Relaxed crystal structures

CsAg3S2 (C2/m), relaxed in r2SCAN+rVV10:
{"group": "C2/m", "cell": {"a": 16.01, "b": 4.28, "c": 8.999, "beta": 112.74}, "sites": [["Cs", "4i", 0.1358, 0, 0.0424], ["Ag", "4i", 0.0587, 0, 0.4037], ["Ag", "4i", 0.3108, 0, 0.5789], ["Ag", "4i", 0.4067, 0, 0.3556], ["S", "4i", 0.1922, 0, 0.6898], ["S", "4i", 0.4771, 0, 0.769]]}

AgAuS (C2/m), relaxed in r2SCAN+rVV10:
{"group": "C2/m", "cell": {"a": 10.293, "b": 6.754, "c": 4.787, "beta": 126.54}, "sites": [["Au", "4e", 0.25, 0.25, 0], ["Ag", "2a", 0, 0, 0], ["Ag", "2b", 0, 0.5, 0], ["S", "4i", 0.2867, 0, 0.3688]]}

AgAuS (Pbcm), relaxed in PBEsol:
{"group": "Pbcm", "cell": {"a": 4.951, "b": 8.154, "c": 6.944}, "sites": [["Au", "4a", 0, 0, 0], ["Ag", "4d", 0.3885, 0.3502, 0.25], ["S", "4d", 0.2822, 0.0648, 0.25]]}

AgAuS (Pbcm), relaxed in PBEsol:
{"group": "Pbcm", "cell": {"a": 4.332, "b": 7.503, "c": 7.927}, "sites": [["Ag", "4a", 0, 0, 0], ["Au", "4d", 0.4868, 0.3951, 0.25], ["S", "4d", 0.1919, 0.1399, 0.25]]}

AgAuS (Pbcm), relaxed in r2SCAN+rVV10:
{"group": "Pbcm", "cell": {"a": 4.388, "b": 7.453, "c": 7.982}, "sites": [["Ag", "4a", 0, 0, 0], ["Au", "4d", 0.4926, 0.3996, 0.25], ["S", "4d", 0.1885, 0.1468, 0.25]]}

AgAuSe (Pbcm), relaxed in r2SCAN+rVV10:
{"group": "Pbcm", "cell": {"a": 4.241, "b": 7.923, "c": 8.172}, "sites": [["Ag", "4a", 0, 0, 0], ["Au", "4d", 0.501, 0.4259, 0.25], ["Se", "4d", 0.1584, 0.1767, 0.25]]}

Ag3Au5S4 (P-1), relaxed in r2SCAN+rVV10:
{"group": "P-1", "cell": {"a": 4.473, "b": 7.455, "c": 8.01, "alpha": 96.29, "beta": 91.01, "gamma": 90.15}, "sites": [["Au", "1a", 0, 0, 0], ["Ag", "1b", 0, 0, 0.5], ["Ag", "1c", 0, 0.5, 0], ["Ag", "1g", 0, 0.5, 0.5], ["Au", "2i", 0.4807, 0.3848, 0.2514], ["Au", "2i", 0.5068, 0.8853, 0.2591], ["S", "2i", 0.1905, 0.1294, 0.2542], ["S", "2i", 0.7961, 0.6302, 0.2582]]}

Ag3Au5S4 (P2/m), relaxed in PBEsol:
{"group": "P2/m", "cell": {"a": 4.498, "b": 7.023, "c": 7.964, "beta": 93.63}, "sites": [["Ag", "1a", 0, 0, 0], ["Ag", "1c", 0, 0, 0.5], ["Ag", "1e", 0.5, 0.5, 0], ["Au", "1f", 0, 0.5, 0.5], ["Au", "4o", 0.3326, 0.2437, 0.2406], ["S", "2m", 0.3231, 0, 0.7526], ["S", "2n", 0.0048, 0.5, 0.2133]]}
